Relaxed crystal structures

Ba2CoO4 (P21/c), relaxed in r2SCAN+U:
{"group": "P2_1/c", "cell": {"a": 5.993, "b": 7.627, "c": 11.764, "beta": 117.89}, "sites": [["Ba", "4e", 0.0395, 0.0039, 0.3085], ["Ba", "4e", 0.3195, 0.1518, 0.0802], ["Co", "4e", 0.3369, 0.7233, 0.0813], ["O", "4e", 0.1382, 0.6729, 0.6379], ["O", "4e", 0.2348, 0.683, 0.4233], ["O", "4e", 0.2964, 0.0076, 0.5754], ["O", "4e", 0.3397, 0.2198, 0.821]]}

Rb6Co2O7 (P21/c), relaxed in r2SCAN+U:
{"group": "P2_1/c", "cell": {"a": 6.857, "b": 9.424, "c": 11.478, "beta": 124.81}, "sites": [["Rb", "4e", 0.0853, 0.2084, 0.214], ["Rb", "4e", 0.3033, 0.5262, 0.0584], ["Rb", "4e", 0.4486, 0.1488, 0.077], ["Co", "4e", 0.1805, 0.6384, 0.6325], ["O", "2a", 0, 0, 0], ["O", "4e", 0.0015, 0.207, 0.4298], ["O", "4e", 0.2416, 0.5878, 0.7994], ["O", "4e", 0.448, 0.6625, 0.6418]]}

Cs2CoO3 (Cmce), relaxed in r2SCAN+U:
{"group": "Cmce", "cell": {"a": 5.995, "b": 12.58, "c": 13.794}, "sites": [["Cs", "8f", 0, 0.0562, 0.1395], ["Cs", "8f", 0, 0.1377, 0.574], ["Co", "8f", 0, 0.2396, 0.3239], ["O", "8e", 0.25, 0.2659, 0.25], ["O", "8f", 0, 0.1044, 0.3563], ["O", "8f", 0, 0.1767, 0.9252]]}

Cs2CoO3 (Cmcm), relaxed in r2SCAN+U:
{"group": "Cmcm", "cell": {"a": 13.008, "b": 6.878, "c": 6.006}, "sites": [["Cs", "8g", 0.1518, 0.2829, 0.25], ["Co", "4c", 0, 0.8447, 0.25], ["O", "4a", 0, 0, 0], ["O", "8g", 0.1142, 0.7104, 0.25]]}
